Relaxed surfaces of MnCo5Al4 (P4/mmm)

Miller indices refer to the conventional cell with roughly a = 2.9 Å, c = 14.3 Å. A slab's termination, or an adsorbate's site, needn't be the most stable one. Unless it was free, the lattice is the bulk crystal's, which may come from another functional.

A (110) slab (20 Al, 25 Co and 5 Mn atoms, net moment 19.5 μB), relaxed in RPBE:
50
Lattice="4.0762 0 0 0 14.3681 0 0 0 22.4325" pbc="T T F"
Al 0 2.885 7.045
Al 0 11.483 7.045
Mn 0 0 7.095
Al 0 5.753 7.08
Al 0 8.615 7.08
Co 2.038 1.482 7.207
Co 2.038 4.32 7.202
Co 2.038 7.184 7.223
Co 2.038 10.048 7.202
Co 2.038 12.886 7.207
Mn 2.038 0 9.125
Co 0 1.416 9.181
Al 2.038 2.87 9.185
Co 0 4.309 9.206
Al 2.038 5.744 9.177
Co 0 7.184 9.21
Al 2.038 8.624 9.177
Co 0 10.059 9.206
Al 2.038 11.498 9.185
Co 0 12.952 9.181
Mn 0 0 11.216
Co 2.038 1.405 11.216
Al 0 2.846 11.216
Co 2.038 4.314 11.216
Al 0 5.741 11.216
Co 2.038 7.184 11.216
Al 0 8.627 11.216
Co 2.038 10.054 11.216
Al 0 11.522 11.216
Co 2.038 12.963 11.216
Al 2.038 2.87 13.247
Co 0 4.309 13.227
Co 0 7.184 13.222
Co 0 10.059 13.227
Al 2.038 11.498 13.247
Mn 2.038 0 13.307
Co 0 1.416 13.252
Al 2.038 5.744 13.256
Al 2.038 8.624 13.256
Co 0 12.952 13.252
Co 2.038 1.482 15.225
Co 2.038 4.32 15.23
Co 2.038 7.184 15.209
Co 2.038 10.048 15.23
Co 2.038 12.886 15.225
Mn 0 0 15.338
Al 0 2.885 15.388
Al 0 5.753 15.352
Al 0 8.615 15.352
Al 0 11.483 15.388

A (110) slab with N added as an adsorbate (40 Al, 50 Co, 10 Mn and 1 N atoms, net moment 43.9 μB), relaxed in RPBE with the first 60 atoms held:
101
Lattice="8.1525 0 0 0 14.3681 0 0 0 22.4325" pbc="T T F"
Mn 0 0 5.845
Mn 4.076 0 5.845
Al 0 2.885 5.795
Al 4.076 2.885 5.795
Al 0 5.753 5.83
Al 4.076 5.753 5.83
Al 0 8.615 5.83
Al 4.076 8.615 5.83
Al 0 11.483 5.795
Al 4.076 11.483 5.795
Co 2.038 1.482 5.957
Co 6.114 1.482 5.957
Co 2.038 4.32 5.952
Co 6.114 4.32 5.952
Co 2.038 7.184 5.973
Co 6.114 7.184 5.973
Co 2.038 10.048 5.952
Co 6.114 10.048 5.952
Co 2.038 12.886 5.957
Co 6.114 12.886 5.957
Mn 2.038 0 7.875
Mn 6.114 0 7.875
Co 0 1.416 7.931
Co 4.076 1.416 7.931
Al 2.038 2.87 7.935
Al 6.114 2.87 7.935
Al 2.038 5.744 7.927
Al 6.114 5.744 7.927
Al 2.038 8.624 7.927
Al 6.114 8.624 7.927
Al 2.038 11.498 7.935
Al 6.114 11.498 7.935
Co 0 12.952 7.931
Co 4.076 12.952 7.931
Co 0 4.309 7.956
Co 4.076 4.309 7.956
Co 0 7.184 7.96
Co 4.076 7.184 7.96
Co 0 10.059 7.956
Co 4.076 10.059 7.956
Mn 0 0 9.966
Mn 4.076 0 9.966
Co 2.038 1.405 9.966
Co 6.114 1.405 9.966
Al 0 2.846 9.966
Al 4.076 2.846 9.966
Co 2.038 4.314 9.966
Co 6.114 4.314 9.966
Al 0 5.741 9.966
Al 4.076 5.741 9.966
Co 2.038 7.184 9.966
Co 6.114 7.184 9.966
Al 0 8.627 9.966
Al 4.076 8.627 9.966
Co 2.038 10.054 9.966
Co 6.114 10.054 9.966
Al 0 11.522 9.966
Al 4.076 11.522 9.966
Co 2.038 12.963 9.966
Co 6.114 12.963 9.966
Co 4.082 1.433 12.022
Co 8.144 1.433 12.022
Al 2.037 2.887 11.958
Al 6.113 2.872 12.004
Co 4.081 4.323 11.974
Co 8.146 4.323 11.974
Al 2.037 5.753 11.992
Al 6.113 5.756 11.989
Co 0.001 7.184 11.972
Co 4.073 7.184 11.972
Al 2.037 8.615 11.992
Al 6.113 8.612 11.989
Co 4.081 10.045 11.974
Co 8.146 10.045 11.974
Al 2.037 11.481 11.958
Al 6.113 11.496 12.004
Co 4.082 12.935 12.022
Co 8.144 12.935 12.022
Mn 2.037 0 12.097
Mn 6.114 0 12.053
Co 2.036 4.318 13.937
Co 2.036 7.184 13.944
Co 6.113 7.184 13.946
Co 2.036 10.05 13.937
Co 6.112 1.439 13.978
Co 2.036 1.749 14.045
Co 6.112 4.369 13.962
Co 6.112 9.999 13.962
Co 2.036 12.619 14.045
Co 6.112 12.929 13.978
Mn 0.027 0 14.13
Mn 4.047 0 14.129
Al 0.011 5.765 14.117
Al 4.062 5.765 14.117
Al 0.011 8.603 14.117
Al 4.062 8.603 14.117
Al 4.137 2.931 14.153
Al 8.087 2.931 14.153
Al 4.137 11.437 14.153
Al 8.087 11.437 14.153
N 2.036 0 14.339

A (110) slab with N added as an adsorbate (40 Al, 50 Co, 10 Mn and 1 N atoms, net moment 40.6 μB), relaxed in RPBE with the first 60 atoms held:
101
Lattice="8.1525 0 0 0 14.3681 0 0 0 22.4325" pbc="T T F"
Mn 0 0 5.845
Mn 4.076 0 5.845
Al 0 2.885 5.795
Al 4.076 2.885 5.795
Al 0 5.753 5.83
Al 4.076 5.753 5.83
Al 0 8.615 5.83
Al 4.076 8.615 5.83
Al 0 11.483 5.795
Al 4.076 11.483 5.795
Co 2.038 1.482 5.957
Co 6.114 1.482 5.957
Co 2.038 4.32 5.952
Co 6.114 4.32 5.952
Co 2.038 7.184 5.973
Co 6.114 7.184 5.973
Co 2.038 10.048 5.952
Co 6.114 10.048 5.952
Co 2.038 12.886 5.957
Co 6.114 12.886 5.957
Mn 2.038 0 7.875
Mn 6.114 0 7.875
Co 0 1.416 7.931
Co 4.076 1.416 7.931
Al 2.038 2.87 7.935
Al 6.114 2.87 7.935
Al 2.038 5.744 7.927
Al 6.114 5.744 7.927
Al 2.038 8.624 7.927
Al 6.114 8.624 7.927
Al 2.038 11.498 7.935
Al 6.114 11.498 7.935
Co 0 12.952 7.931
Co 4.076 12.952 7.931
Co 0 4.309 7.956
Co 4.076 4.309 7.956
Co 0 7.184 7.96
Co 4.076 7.184 7.96
Co 0 10.059 7.956
Co 4.076 10.059 7.956
Mn 0 0 9.966
Mn 4.076 0 9.966
Co 2.038 1.405 9.966
Co 6.114 1.405 9.966
Al 0 2.846 9.966
Al 4.076 2.846 9.966
Co 2.038 4.314 9.966
Co 6.114 4.314 9.966
Al 0 5.741 9.966
Al 4.076 5.741 9.966
Co 2.038 7.184 9.966
Co 6.114 7.184 9.966
Al 0 8.627 9.966
Al 4.076 8.627 9.966
Co 2.038 10.054 9.966
Co 6.114 10.054 9.966
Al 0 11.522 9.966
Al 4.076 11.522 9.966
Co 2.038 12.963 9.966
Co 6.114 12.963 9.966
Co 0.001 1.4 12.004
Co 4.077 1.424 12.039
Al 2.035 2.868 12.018
Al 6.118 2.868 12.02
Co 0 4.331 11.973
Co 4.077 4.31 11.982
Al 2.042 5.758 11.988
Al 6.11 5.759 11.99
Co 0.001 7.191 11.97
Co 4.075 7.193 11.969
Al 2.038 8.628 11.993
Al 6.115 8.626 11.994
Co -0.001 10.054 11.969
Co 4.077 10.057 11.973
Al 2.042 11.487 11.981
Al 6.111 11.487 11.983
Co 0 12.923 11.994
Co 4.076 12.955 12.026
Mn 2.037 14.361 12.058
Mn 6.117 14.362 12.058
Co 2.047 7.204 13.946
Co 6.106 7.203 13.949
Co 1.843 1.471 14.034
Co 6.313 1.469 14.034
Co 2.068 4.38 13.952
Co 6.085 4.382 13.956
Co 2.047 10.04 13.961
Co 6.107 10.038 13.964
Co 2.039 12.835 13.957
Co 6.115 12.837 13.958
Mn 4.077 0.02 14.123
Al 4.078 2.854 14.112
Al 0.001 5.834 14.13
Al 4.076 5.788 14.114
Al 0.001 8.623 14.111
Al 4.077 8.622 14.112
Mn 0.001 14.067 14.117
Al 8.152 3.192 14.188
Al 0 11.416 14.162
Al 4.078 11.448 14.156
N 0.003 1.373 14.7

A (110) slab with O added as an adsorbate (40 Al, 50 Co, 10 Mn and 1 O atoms, net moment 38.9 μB), relaxed in RPBE with the first 60 atoms held:
101
Lattice="8.1525 0 0 0 14.3681 0 0 0 22.4325" pbc="T T F"
Mn 0 0 5.845
Mn 4.076 0 5.845
Al 0 2.885 5.795
Al 4.076 2.885 5.795
Al 0 5.753 5.83
Al 4.076 5.753 5.83
Al 0 8.615 5.83
Al 4.076 8.615 5.83
Al 0 11.483 5.795
Al 4.076 11.483 5.795
Co 2.038 1.482 5.957
Co 6.114 1.482 5.957
Co 2.038 4.32 5.952
Co 6.114 4.32 5.952
Co 2.038 7.184 5.973
Co 6.114 7.184 5.973
Co 2.038 10.048 5.952
Co 6.114 10.048 5.952
Co 2.038 12.886 5.957
Co 6.114 12.886 5.957
Mn 2.038 0 7.875
Mn 6.114 0 7.875
Co 0 1.416 7.931
Co 4.076 1.416 7.931
Al 2.038 2.87 7.935
Al 6.114 2.87 7.935
Al 2.038 5.744 7.927
Al 6.114 5.744 7.927
Al 2.038 8.624 7.927
Al 6.114 8.624 7.927
Al 2.038 11.498 7.935
Al 6.114 11.498 7.935
Co 0 12.952 7.931
Co 4.076 12.952 7.931
Co 0 4.309 7.956
Co 4.076 4.309 7.956
Co 0 7.184 7.96
Co 4.076 7.184 7.96
Co 0 10.059 7.956
Co 4.076 10.059 7.956
Mn 0 0 9.966
Mn 4.076 0 9.966
Co 2.038 1.405 9.966
Co 6.114 1.405 9.966
Al 0 2.846 9.966
Al 4.076 2.846 9.966
Co 2.038 4.314 9.966
Co 6.114 4.314 9.966
Al 0 5.741 9.966
Al 4.076 5.741 9.966
Co 2.038 7.184 9.966
Co 6.114 7.184 9.966
Al 0 8.627 9.966
Al 4.076 8.627 9.966
Co 2.038 10.054 9.966
Co 6.114 10.054 9.966
Al 0 11.522 9.966
Al 4.076 11.522 9.966
Co 2.038 12.963 9.966
Co 6.114 12.963 9.966
Mn 2.04 0 12.043
Co 0.003 1.414 12.011
Co 4.084 1.417 12.012
Al 2.039 2.869 11.998
Al 6.111 2.865 12.006
Co 4.075 4.316 11.975
Co 8.147 4.303 11.989
Al 2.035 5.748 12.002
Al 6.113 5.754 11.994
Co 4.075 7.188 11.97
Co 8.151 7.183 11.975
Al 2.037 8.625 12.002
Al 6.113 8.626 12.007
Co 4.074 10.059 11.976
Co 8.151 10.057 11.975
Al 2.035 11.499 11.996
Al 6.116 11.495 11.989
Co 4.075 12.948 11.997
Co 0 12.965 12.017
Mn 6.114 14.365 12.04
Co 2.081 1.454 13.962
Co 6.1 1.462 14.001
Co 2.036 4.33 13.967
Co 6.103 4.355 13.953
Co 2.037 7.192 13.956
Co 6.112 7.186 13.961
Co 2.038 10.045 13.975
Co 6.113 10.058 13.977
Co 2.024 12.899 13.967
Co 6.122 12.867 13.955
Al 4.077 2.896 14.113
Al 0.004 5.769 14.122
Al 4.066 5.767 14.101
Al 4.077 8.62 14.105
Al 8.148 8.62 14.105
Al 0.007 11.478 14.138
Al 4.066 11.482 14.138
Mn 8.145 14.347 14.13
Mn 4.074 14.352 14.079
Al 0.026 2.953 14.182
O 7.615 1.484 15.159

A (110) slab with O added as an adsorbate (40 Al, 50 Co, 10 Mn and 1 O atoms, net moment 40.4 μB), relaxed in RPBE with the first 60 atoms held:
101
Lattice="8.1525 0 0 0 14.3681 0 0 0 22.4325" pbc="T T F"
Mn 0 0 5.845
Mn 4.076 0 5.845
Al 0 2.885 5.795
Al 4.076 2.885 5.795
Al 0 5.753 5.83
Al 4.076 5.753 5.83
Al 0 8.615 5.83
Al 4.076 8.615 5.83
Al 0 11.483 5.795
Al 4.076 11.483 5.795
Co 2.038 1.482 5.957
Co 6.114 1.482 5.957
Co 2.038 4.32 5.952
Co 6.114 4.32 5.952
Co 2.038 7.184 5.973
Co 6.114 7.184 5.973
Co 2.038 10.048 5.952
Co 6.114 10.048 5.952
Co 2.038 12.886 5.957
Co 6.114 12.886 5.957
Mn 2.038 0 7.875
Mn 6.114 0 7.875
Co 0 1.416 7.931
Co 4.076 1.416 7.931
Al 2.038 2.87 7.935
Al 6.114 2.87 7.935
Al 2.038 5.744 7.927
Al 6.114 5.744 7.927
Al 2.038 8.624 7.927
Al 6.114 8.624 7.927
Al 2.038 11.498 7.935
Al 6.114 11.498 7.935
Co 0 12.952 7.931
Co 4.076 12.952 7.931
Co 0 4.309 7.956
Co 4.076 4.309 7.956
Co 0 7.184 7.96
Co 4.076 7.184 7.96
Co 0 10.059 7.956
Co 4.076 10.059 7.956
Mn 0 0 9.966
Mn 4.076 0 9.966
Co 2.038 1.405 9.966
Co 6.114 1.405 9.966
Al 0 2.846 9.966
Al 4.076 2.846 9.966
Co 2.038 4.314 9.966
Co 6.114 4.314 9.966
Al 0 5.741 9.966
Al 4.076 5.741 9.966
Co 2.038 7.184 9.966
Co 6.114 7.184 9.966
Al 0 8.627 9.966
Al 4.076 8.627 9.966
Co 2.038 10.054 9.966
Co 6.114 10.054 9.966
Al 0 11.522 9.966
Al 4.076 11.522 9.966
Co 2.038 12.963 9.966
Co 6.114 12.963 9.966
Co 0 1.411 11.997
Co 4.076 1.417 12.022
Al 2.038 2.86 12.019
Al 6.114 2.86 12.019
Co 0 4.314 11.982
Co 4.076 4.313 11.978
Al 2.039 5.755 11.994
Al 6.113 5.755 11.994
Co 0 7.186 11.973
Co 4.076 7.191 11.97
Al 2.038 8.626 12
Al 6.115 8.626 12
Co 0 10.057 11.972
Co 4.076 10.059 11.975
Al 2.039 11.495 11.988
Al 6.113 11.495 11.988
Co 0 12.946 12
Co 4.076 12.955 12.006
Mn 2.036 0.005 12.052
Mn 6.117 0.005 12.052
Co 1.96 1.458 14.045
Co 6.193 1.458 14.045
Co 2.053 4.364 13.956
Co 6.099 4.364 13.956
Co 2.041 7.197 13.952
Co 6.111 7.197 13.952
Co 2.042 10.049 13.969
Co 6.111 10.049 13.969
Co 2.032 12.87 13.959
Co 6.121 12.87 13.959
Mn 4.076 0.002 14.085
Al 4.076 2.876 14.093
Al 0 5.796 14.127
Al 4.076 5.779 14.108
Al 0 8.624 14.106
Al 4.076 8.623 14.108
Al 0 11.464 14.138
Al 4.076 11.473 14.141
Mn 0 14.243 14.085
Al 0 3.055 14.163
O 0 1.465 15.074

A (110) slab (40 Al, 50 Co and 10 Mn atoms, net moment 39.7 μB), relaxed in RPBE with the first 60 atoms held:
100
Lattice="8.1525 0 0 0 14.3681 0 0 0 22.4325" pbc="T T F"
Mn 0 0 5.845
Mn 4.076 0 5.845
Al 0 2.885 5.795
Al 4.076 2.885 5.795
Al 0 5.753 5.83
Al 4.076 5.753 5.83
Al 0 8.615 5.83
Al 4.076 8.615 5.83
Al 0 11.483 5.795
Al 4.076 11.483 5.795
Co 2.038 1.482 5.957
Co 6.114 1.482 5.957
Co 2.038 4.32 5.952
Co 6.114 4.32 5.952
Co 2.038 7.184 5.973
Co 6.114 7.184 5.973
Co 2.038 10.048 5.952
Co 6.114 10.048 5.952
Co 2.038 12.886 5.957
Co 6.114 12.886 5.957
Mn 2.038 0 7.875
Mn 6.114 0 7.875
Co 0 1.416 7.931
Co 4.076 1.416 7.931
Al 2.038 2.87 7.935
Al 6.114 2.87 7.935
Al 2.038 5.744 7.927
Al 6.114 5.744 7.927
Al 2.038 8.624 7.927
Al 6.114 8.624 7.927
Al 2.038 11.498 7.935
Al 6.114 11.498 7.935
Co 0 12.952 7.931
Co 4.076 12.952 7.931
Co 0 4.309 7.956
Co 4.076 4.309 7.956
Co 0 7.184 7.96
Co 4.076 7.184 7.96
Co 0 10.059 7.956
Co 4.076 10.059 7.956
Mn 0 0 9.966
Mn 4.076 0 9.966
Co 2.038 1.405 9.966
Co 6.114 1.405 9.966
Al 0 2.846 9.966
Al 4.076 2.846 9.966
Co 2.038 4.314 9.966
Co 6.114 4.314 9.966
Al 0 5.741 9.966
Al 4.076 5.741 9.966
Co 2.038 7.184 9.966
Co 6.114 7.184 9.966
Al 0 8.627 9.966
Al 4.076 8.627 9.966
Co 2.038 10.054 9.966
Co 6.114 10.054 9.966
Al 0 11.522 9.966
Al 4.076 11.522 9.966
Co 2.038 12.963 9.966
Co 6.114 12.963 9.966
Co -0.001 1.416 12.001
Co 4.076 1.416 12.002
Al 2.037 2.869 11.997
Al 6.114 2.869 11.998
Co -0.001 4.309 11.977
Co 4.076 4.31 11.977
Al 2.037 5.744 12.003
Al 6.114 5.743 12.003
Co 4.076 7.184 11.973
Co 8.152 7.184 11.973
Al 2.038 8.624 12.002
Al 6.114 8.624 12.004
Co -0.001 10.058 11.976
Co 4.076 10.058 11.976
Al 2.038 11.498 11.997
Al 6.114 11.499 11.996
Co -0.001 12.951 12.001
Co 4.076 12.951 12.001
Mn 2.037 0 12.058
Mn 6.114 0 12.058
Co 2.037 1.483 13.979
Co 6.114 1.484 13.98
Co 2.038 4.322 13.974
Co 6.113 4.322 13.978
Co 2.037 7.186 13.953
Co 6.114 7.182 13.955
Co 2.037 10.043 13.976
Co 6.113 10.049 13.977
Co 2.038 12.884 13.977
Co 6.113 12.882 13.978
Mn 4.076 0 14.088
Al -0.001 2.889 14.139
Al 4.075 2.887 14.137
Al 0.001 5.753 14.105
Al 4.074 5.754 14.104
Al 4.077 8.614 14.104
Al 8.15 8.614 14.104
Al 0.001 11.48 14.138
Al 4.073 11.48 14.138
Mn 8.151 14.366 14.088
